Relaxed structures: amorphous Si82Y18 oxynitride with 39% N

A learned potential made each cell by melting and quenching, and DFT then relaxed it at 0 K.

A cell of the glass, with its volume free (N25O39Si33Y7), relaxed in r2SCAN+rVV10:
104
Lattice="11.0655 0 0 0 11.0655 0 0 0 11.0655" pbc="T T T"
O 6.493 2.756 0.224
O 9.03 1.691 0.405
Si 1.063 4.343 0.423
O 0.82 8.407 0.466
Si 8.128 6.329 0.629
O 4.715 7.399 0.848
N 2.489 3.511 0.88
O 3.485 9.683 1.015
N 9.677 6.777 1.219
O 7.782 4.823 1.268
O 10.841 4.346 1.436
O 7.172 7.354 1.433
Si 6.548 3.74 1.498
O 0.372 0.666 1.563
O 5.094 4.429 1.589
Si 10.84 7.99 1.602
Si 3.575 4.11 2.079
Si 5.734 7.567 2.12
O 10.191 9.333 2.148
Si 10.508 5.718 2.242
Si 4.413 10.114 2.231
Y 9.258 2.476 2.567
O 2.934 5.516 2.597
N 0.633 6.859 2.674
Si 10.642 10.797 2.68
O 4.091 0.461 2.825
O 6.989 2.848 2.788
N 5.502 9.08 2.842
O 9.358 0.512 3.191
O 3.613 3.017 3.247
O 0.316 2.961 3.338
Y 2.019 1.433 3.409
O 5.523 6.507 3.381
Si 2.118 6.576 3.48
O 9.729 5.332 3.592
O 2.718 8.051 3.758
O 0.745 10.572 3.816
Y 5.305 1.923 4.286
Si 9.024 6.486 4.534
Si 6.046 5.694 4.734
O 9.394 2.818 4.919
Si 10.965 3.111 4.894
N 9.714 7.922 4.865
O 5.696 4.125 4.961
N 7.673 5.764 4.993
O 2.008 6.023 5.044
Y 4.512 8.559 4.998
Y 1.068 8.922 5.176
O 1.024 2.073 5.425
N 3.459 1.395 5.476
N 5.447 10.547 5.536
O 2.877 9.958 5.737
O 0.115 4.436 5.784
O 8.223 9.968 5.759
O 7.049 1.447 5.921
O 5.338 6.686 5.853
Y 7.669 3.576 5.992
Si 9.194 8.771 6.247
Si 4.001 0.011 6.256
Si 6.942 10.891 6.262
Si 1.166 5.52 6.356
Si 2.323 2.187 6.46
O 3.04 3.67 6.527
O 0.237 6.841 6.664
O 10.664 9.479 6.848
N 3.77 8.095 7.303
Si 4.919 6.889 7.466
N 8.846 7.681 7.599
O 7.617 4.733 7.715
N 1.662 1.612 7.854
N 1.741 5.16 7.936
O 4.502 5.422 7.888
N 6.937 10.363 7.887
N 4.19 0.256 8.016
Si 3.312 4.349 8.022
Si 10.327 6.887 8.015
O 6.218 7.369 8.283
Si 0.077 9.601 8.5
N 10.137 5.253 8.602
Si 2.565 0.54 8.688
Si 3.25 8.905 8.681
N 1.805 10.024 8.654
Si 7.676 7.543 8.913
Si 8.491 4.764 9.034
N 0.137 7.931 9.047
Si 5.607 10.761 8.951
Si 0.623 4.79 9.16
Si 8.152 10.39 9.207
N 9.89 10.616 9.184
N 3.671 3.412 9.31
O 8.431 3.226 9.621
N 4.671 9.503 9.713
O 7.851 8.878 9.847
N 7.057 0.516 9.965
N 7.991 6.18 9.986
N 2.854 7.829 9.987
N 0.789 3.306 10.102
O 2.447 1.112 10.313
Si 2.573 2.791 10.302
Si 1.243 7.439 10.281
Y 10.972 1.105 10.517
Si 7.708 2.003 10.53
N 1.042 5.769 10.576
Si 4.018 8.543 10.984

A cell of the glass, with its volume free (N23O36Si30Y7), relaxed in r2SCAN+rVV10:
96
Lattice="10.5151 0 0 0 10.5151 0 0 0 10.5151" pbc="T T T"
Y 10.192 4.276 0.123
Si 4.158 9.529 0.085
O 0.46 0.167 0.192
O 1.63 7.611 0.309
O 8.15 4.576 0.568
O 7.002 7.969 0.597
Si 9.438 0.227 0.693
N 8.756 1.847 0.847
O 1.158 2.644 0.846
Si 6.645 4.628 1.105
Si 2.293 6.162 1.104
O 3.638 2.692 1.415
N 0.903 5.477 1.681
O 4.041 9.265 1.673
Y 1.535 9.433 1.651
N 6.296 3.058 1.78
Si 7.433 7.141 1.947
O 8.994 6.655 1.98
O 9.68 9.801 1.982
Si 7.612 1.985 2.117
Si 2.157 2.427 2.07
N 6.261 5.899 2.204
O 3.477 6.548 2.152
Si 4.795 2.953 2.542
O 7.198 0.487 2.554
O 2.261 0.817 2.618
Si 10.411 6.266 2.784
O 7.317 8.216 3.125
Si 4.76 6.034 3.153
Y 5.642 9.636 3.176
O 8.309 2.654 3.458
O 2.077 3.134 3.533
N 4.387 4.352 3.488
N 0.422 7.752 3.48
N 4.616 1.63 3.699
Y 9.046 9.241 3.937
O 10.09 5.196 4.002
Si 3.126 0.652 4.103
N 4.921 7.126 4.466
N 3.763 9.695 4.482
Si 3.168 3.813 4.61
O 9.612 0.873 4.72
Si 8.326 1.891 4.876
O 1.893 1.025 5.107
Si 0.865 7.897 5.126
Si 5.461 2.167 5.168
O 6.312 3.583 5.239
Si 3.83 8.191 5.224
N 6.836 1.06 5.3
O 2.434 4.922 5.409
O 2.386 7.534 5.518
O 7.03 8.96 5.534
Si 9.745 5.44 5.562
N 0.288 9.364 5.606
Si 0.466 0.47 5.651
N 8.098 5.648 5.776
N 3.987 2.695 5.934
O 0.115 6.727 6.071
N 8.577 2.833 6.247
Si 7.493 4.149 6.204
Si 7.081 10.298 6.439
Y 6.429 7.057 6.501
O 10.459 4.318 6.632
O 4.368 8.379 6.835
O 0.284 1.42 6.984
O 8.554 10.23 7.177
Si 9.962 2.834 7.266
Y 1.817 5.431 7.332
O 5.914 0.086 7.493
Si 3.536 2.754 7.59
O 6.917 4.504 7.704
N 4.118 6.056 7.964
N 2.067 3.277 8.115
Si 3.773 7.675 8.223
O 2.106 7.809 8.302
N 7.303 8.254 8.446
O 4.032 1.378 8.466
O 4.609 3.691 8.52
Si 8.682 9.276 8.556
Si 5.568 0.836 8.882
N 9.603 2.709 8.916
Si 6.235 3.739 8.945
O 10.134 8.52 8.92
N 6.731 2.138 9.139
O 0.398 5.963 9.174
Si 0.829 7.508 9.32
Y 1.616 1.453 9.394
Si 4.282 5.201 9.395
Si 8.372 1.747 9.635
N 4.569 8.098 9.664
N 8.558 10.512 9.737
Si 6.292 8.561 9.763
N 5.777 4.862 10.155
O 2.781 10.24 10.212
N 5.666 10.243 10.151
O 3.008 5.319 10.393

A cell of the glass, with its volume free (N25O39Si33Y7), relaxed in r2SCAN+rVV10:
104
Lattice="11.0944 0 0 0 11.0944 0 0 0 11.0944" pbc="T T T"
N 2.022 2.495 0.128
Si 0.668 3.66 0.136
Si 1.693 0.718 0.21
Si 6.384 2.099 0.346
Si 3.62 3.217 0.277
Si 1.509 6.627 0.467
Si 4.149 8.114 0.473
O 1.382 5.044 0.942
N 9.149 7.917 0.909
O 5.189 7.029 1.017
Y 10.698 9.61 1.016
O 10.848 2.94 1.274
O 7.459 5.903 1.431
O 1.01 7.765 1.571
O 3.746 9.126 1.713
O 1.717 10.965 1.722
N 4.068 3.815 1.798
O 6.3 2.081 1.963
Si 8.194 7.336 2.121
O 8.611 3.601 2.44
Si 10.112 3.073 2.689
Si 5.389 3.208 2.68
Si 7.83 4.955 2.741
O 7 8.262 2.685
Si 2.892 10.224 2.686
O 9.862 10.312 2.705
O 2.875 6.555 2.923
Si 1.62 7.555 3.076
Y 5.133 6.746 3.295
N 3.981 0.145 3.43
Y 2.323 4.387 3.378
N 6.301 4.608 3.403
N 8.859 6.195 3.357
O 10.032 1.734 3.521
O 10.911 4.299 3.485
O 0.428 6.77 3.839
N 2.054 9.027 3.767
Si 9.521 0.211 3.906
Y 6.229 10.119 3.921
O 2.373 2.406 3.981
N 5.076 2.606 4.244
Si 10.281 5.73 4.181
O 7.968 0.125 4.285
Si 3.706 1.553 4.351
Si 5.537 4.102 4.943
N 4.185 5.108 4.99
O 6.034 7.835 4.967
O 10.517 10.933 5.162
Si 2.213 8.7 5.475
N 10.286 5.508 5.837
N 5.027 10.035 5.833
N 3.547 7.66 5.909
O 1.81 5.605 6.001
N 3.626 1.366 6.093
O 6.598 4.27 6.149
Si 3.405 5.979 6.204
Si 5.12 8.405 6.177
N 2.224 10.13 6.349
N 0.838 8.092 6.444
Si 10.81 0.678 6.496
Si 0.435 6.438 6.51
O 9.495 1.728 6.646
N 0.804 1.946 6.629
Si 3.774 10.827 6.596
Si 2.396 2.162 6.91
O 6.84 1.346 7.357
Y 10.694 3.719 7.458
Si 1.139 9.465 7.507
Si 8.301 1.755 7.749
O 3.877 5.62 7.744
O 5.635 8.063 7.704
Si 6.784 4.233 7.766
N 10.987 10.604 7.801
O 8.234 3.423 7.998
N 2.628 3.231 8.101
O 0.24 5.936 8.06
O 5.364 3.451 8.278
N 3.91 10.855 8.257
Si 3.873 4.2 8.542
O 6.773 5.552 8.622
O 6.765 10.133 8.85
Y 5.377 1.176 8.878
O 1.907 9.14 8.937
N 8.972 0.884 9.037
Si 5.966 8.736 9.132
Si 10.325 10.95 9.353
O 9.274 6.749 9.519
Si 3.268 9.933 9.455
Si 10.68 5.906 9.557
Si 7.883 10.901 9.829
N 10.904 4.264 9.906
N 9.181 9.696 10.046
O 7.052 7.884 10.068
N 4.544 8.912 10.1
O 3.894 4.446 10.203
O 0.48 6.949 10.4
Si 8.698 8.033 10.396
N 0.233 0.223 10.642
O 2.938 10.991 10.647
Y 6.187 5.546 10.68
N 6.856 0.678 10.771
O 4.733 2.092 10.912
O 6.865 3.552 10.954
O 2.919 7.152 11.091

A cell of the glass, with its volume free (N25O39Si33Y7), relaxed in r2SCAN+rVV10:
104
Lattice="10.9157 0 0 0 10.9157 0 0 0 10.9157" pbc="T T T"
N 8.047 5.734 0.229
Si 8.661 7.289 0.182
Y 1.843 2.66 0.348
O 10.481 3.183 0.372
Si 2.338 10.312 0.485
Si 0.552 6.071 0.647
O 8.001 10.434 0.736
Si 9.222 2.227 0.997
O 1.868 7.033 1.009
N 7.885 3.04 1.505
N 3.381 9.322 1.502
O 8.338 7.911 1.723
N 4.168 6.419 1.819
N 1.5 0.042 1.858
N 10.841 5.286 2.042
Si 2.995 7.678 2.01
Si 8.493 9.556 2.005
O 10.11 9.673 2.055
O 9.982 1.377 2.179
O 2.154 3.414 2.418
O 5.369 3.759 2.443
Y 8.586 5.109 2.503
Si 10.881 0.082 2.556
Si 6.724 2.67 2.657
Si 5.108 5.395 2.709
Si 2.593 9.972 2.908
Si 1.016 4.448 3.038
N 5.896 1.267 3.053
N 7.707 9.909 3.408
N 6.522 5.859 3.548
N 2.228 8.362 3.463
Y 3.792 2.035 3.672
O 1.818 5.635 3.847
O 3.211 0.078 3.918
O 7.686 3.201 3.994
Si 6.607 0.074 4.073
O 0.196 10.85 4.142
O 0.437 3.574 4.315
O 4.323 5.25 4.272
Y 7.249 7.95 4.35
O 8.964 6.384 4.464
Si 1.702 7.898 5.024
Si 2.857 5.464 5.074
Si 5.798 5.477 5.105
N 5.574 10.015 5.17
O 9.65 1.682 5.295
Si 8.182 2.358 5.349
N 7.111 1.065 5.522
Si 10.902 0.69 5.569
N 0.033 7.838 5.578
Si 1.206 3.134 5.729
N 2.798 3.893 5.758
N 2.85 6.923 5.819
N 4.332 1.681 5.887
Si 9.61 6.855 5.86
N 5.919 6.904 5.964
O 1.899 9.274 6.022
Si 5.589 0.564 6.139
N 1.35 1.513 6.096
N 5.655 4.191 6.238
Si 4.239 3.209 6.532
N 8.36 3.602 6.539
Y 4.259 8.61 6.497
O 8.313 7.722 6.552
O 10.538 10.445 6.694
Si 0.412 9.033 6.759
O 0.323 3.819 6.877
O 9.816 5.823 7.071
Si 9.764 4.234 7.305
Si 6.968 7.012 7.288
Si 6.935 3.975 7.425
O 5.47 0.246 7.738
Y 2.558 1.045 8.11
O 6.195 8.231 8.092
O 3.208 9.831 8.098
O 3.928 3.048 8.168
N 7.123 5.555 8.242
O 0.309 8.37 8.221
N 6.484 2.725 8.453
Si 6.341 1.066 8.858
O 9.623 3.8 8.861
O 3.295 7.26 8.962
O 7.493 10.863 9.116
O 0.816 2.094 9.222
Si 3.217 8.806 9.36
Si 4.999 3.009 9.613
Si 10.286 2.605 9.712
Si 6.075 8.254 9.734
Si 0.163 8.645 9.836
O 9.957 9.832 9.91
Si 6.844 5.511 10.004
O 5.314 1.438 10.094
O 4.761 9.142 10.051
O 5.707 6.739 10.198
O 7.677 8.295 10.16
N 1.748 9.189 10.246
Si 8.688 10.788 10.215
O 5.748 4.349 10.281
N 9.207 1.453 10.357
O 2.725 0.694 10.503
O 3.646 3.431 10.524
Y 3.521 5.702 10.541
O 1.385 5.004 10.627
N 10.392 7.303 10.752

A cell of the glass, with its volume free (N23O36Si30Y7), relaxed in r2SCAN+rVV10:
96
Lattice="10.6381 0 0 0 10.6381 0 0 0 10.6381" pbc="T T T"
N 6.451 1.359 0.109
Si 5.331 7.81 0.121
N 3.564 5.145 0.244
Y 1.942 0.458 0.489
O 0.826 9.347 0.525
Si 2.772 6.562 0.636
N 4.327 2.871 0.743
N 1.492 3.318 0.691
O 3.823 7.854 0.691
O 8.286 9.08 0.661
O 10.329 6.98 1.121
N 8.263 3.418 1.153
Si 5.448 1.784 1.472
Si 4.513 4.387 1.526
O 6.191 7.746 1.546
O 6.015 4.981 1.743
Si 7.557 8.497 2.018
O 2.159 6.548 2.166
O 4.764 0.471 2.251
O 2.453 1.795 2.437
Si 1.959 3.347 2.388
Si 7.128 3.925 2.381
Si 10.141 7.299 2.728
O 0.01 0.503 2.838
N 6.184 2.569 2.774
N 3.371 4.271 2.833
O 8.53 7.507 2.807
N 2.515 9.938 2.761
Y 4.456 8.687 3.014
Y 9.469 2.25 3.068
Si 3.373 0.689 3.18
O 0.284 8.531 3.33
O 6.978 9.383 3.308
N 0.665 3.663 3.433
Si 3.104 5.852 3.385
O 4.467 6.624 3.385
Si 0.983 10.004 3.556
O 7.973 4.355 3.704
O 10.241 6.084 3.819
Si 0.684 4.998 4.44
O 8.184 1.467 4.595
N 3.792 1.044 4.742
N 2.142 5.818 4.792
Si 7.38 8.947 4.91
Y 5.868 1.905 4.972
O 4.107 8.78 5.044
O 8.977 9.512 5.167
N 1.227 10.306 5.239
N 6.943 7.394 5.32
Y 8.416 5.56 5.53
Si 8.466 0.396 5.752
Si 2.588 0.536 5.823
O 10.59 4.753 5.912
N 6.83 10.309 5.931
O 4.42 6.098 6.227
Si 2.807 6.179 6.332
Si 5.829 6.923 6.525
Si 3.785 8.791 6.598
O 2.166 1.881 6.66
O 5.681 3.147 6.691
N 8.355 3.487 6.924
O 9.539 7.345 6.903
O 2.545 7.709 6.905
N 9.454 0.817 7.017
Y 0.02 9.46 6.966
O 3.2 10.225 7.061
O 2.038 5.176 7.37
N 6.711 5.689 7.398
N 5.309 8.386 7.359
Si 6.82 3.888 7.536
Si 0.485 4.713 7.482
Si 6.389 9.748 7.503
Si 9.223 2.317 7.796
O 0.362 3.081 7.947
Si 1.733 2.044 8.184
O 5.761 0.405 8.258
O 7.84 9.408 8.323
Si 9.471 6.904 8.464
N 10.203 5.415 8.674
O 1.228 0.774 8.984
O 2.791 3.004 8.975
Si 6.803 5.782 9.144
O 10.291 8.179 9.189
N 6.847 4.052 9.327
N 8.974 2.316 9.468
N 8.025 6.997 9.452
O 5.532 6.515 9.843
Si 7.648 8.687 9.793
Si 5.459 0.207 9.859
N 5.998 9.178 10.077
O 1.667 6.957 10.184
O 3.928 0.255 10.292
Si 7.553 2.702 10.314
Si 3 3.544 10.488
Y 10.106 4.026 10.488
Si 0.444 7.943 10.622

A cell of the glass, with its volume free (N25O39Si33Y7), relaxed in r2SCAN+rVV10:
104
Lattice="11.0274 0 0 0 11.0274 0 0 0 11.0274" pbc="T T T"
Si 8.755 7.271 0.122
Si 10.863 0.041 0.152
N 4.879 9.288 0.203
O 7.633 8.547 0.533
O 6.829 0.089 0.606
Si 2.122 6.502 0.857
N 10.381 1.454 1.009
Y 7.701 4.412 0.952
O 0.22 9.752 1.032
O 6.075 2.544 1.069
N 1.657 3.298 1.196
Si 1.534 8.835 1.183
O 4.143 0.764 1.554
N 9.269 6.727 1.643
Si 4.221 10.099 1.615
Y 10.896 4.646 1.882
O 6.071 5.473 1.904
N 3.117 5.577 1.868
N 0.918 7.358 1.892
O 2.661 9.732 1.894
Si 4.938 2.06 2.12
Si 2.625 3.939 2.358
Si 9.723 1.778 2.529
O 9.296 3.365 2.553
Si 4.654 5.214 2.551
O 8.36 0.902 2.745
N 4.2 3.448 2.737
Si 10.373 7.314 2.805
N 5.2 9.623 2.892
Y 7.326 8.429 3
O 5.819 1.338 3.372
O 1.631 4.121 3.68
O 10.527 5.955 3.829
N 9.649 8.506 3.782
O 10.631 1.429 3.855
Si 7.378 1.118 3.99
O 4.521 5.924 4.001
Si 5.26 10.749 4.103
O 6.814 7.136 4.553
N 6.927 10.598 4.604
Si 5.755 6.029 5.044
O 4.171 0.306 5.09
N 7.835 2.26 5.107
O 6.338 4.491 5.069
Si 1.596 3.92 5.291
Si 0.054 1.236 5.397
O 1.348 2.307 5.528
Si 10.209 5.723 5.487
Si 9.635 8.389 5.452
O 0.63 10.763 5.67
Si 7.66 3.87 5.755
O 0.379 4.694 5.939
N 8.791 5.047 6
O 3 4.242 6.064
Si 7.132 9.985 6.186
N 10.459 7.205 6.305
N 8.615 9.266 6.363
O 9.886 1.459 6.508
Y 3.455 1.667 6.634
N 5.008 6.317 6.564
N 5.677 9.094 6.576
Si 8.259 1.7 6.707
O 2.248 6.625 6.912
O 2.733 9.659 6.851
Si 3.482 5.617 6.974
N 7.306 0.377 7.208
Si 1.3 10.424 7.16
O 4.984 2.827 7.353
Si 4.236 9.567 7.442
N 7.651 3.152 7.457
Si 5.675 7.608 7.519
N 1.648 0.881 7.826
O 4.624 0.039 7.99
O 0.353 9.379 7.972
O 7.129 7.226 8.067
Y 0.781 7.294 8.19
Si 6.156 3.016 8.421
Si 6.22 0.199 8.545
O 3.592 5.181 8.528
Y 8.073 5.371 8.47
N 4.364 8.267 8.573
Y 9.001 9.382 8.662
Si 1.097 1.573 9.223
N 6.155 4.465 9.292
N 6.837 9.858 9.279
N 6.108 1.612 9.446
O 10.572 2.128 9.357
O 1.931 2.967 9.453
Si 4.669 5.069 9.756
O 9.743 7.634 9.863
O 9.706 10.657 10.163
Si 4.1 8.057 10.276
O 1.236 0.472 10.431
O 4.709 6.544 10.492
O 7.898 6.039 10.56
Si 9.819 2.554 10.747
O 3.877 4.028 10.737
O 1.563 5.44 10.716
N 8.186 2.543 10.781
Si 2.247 3.865 10.753
Si 6.552 9.673 10.891
Si 6.875 1.594 10.962
O 10.069 4.156 11.022
N 2.46 7.947 10.961
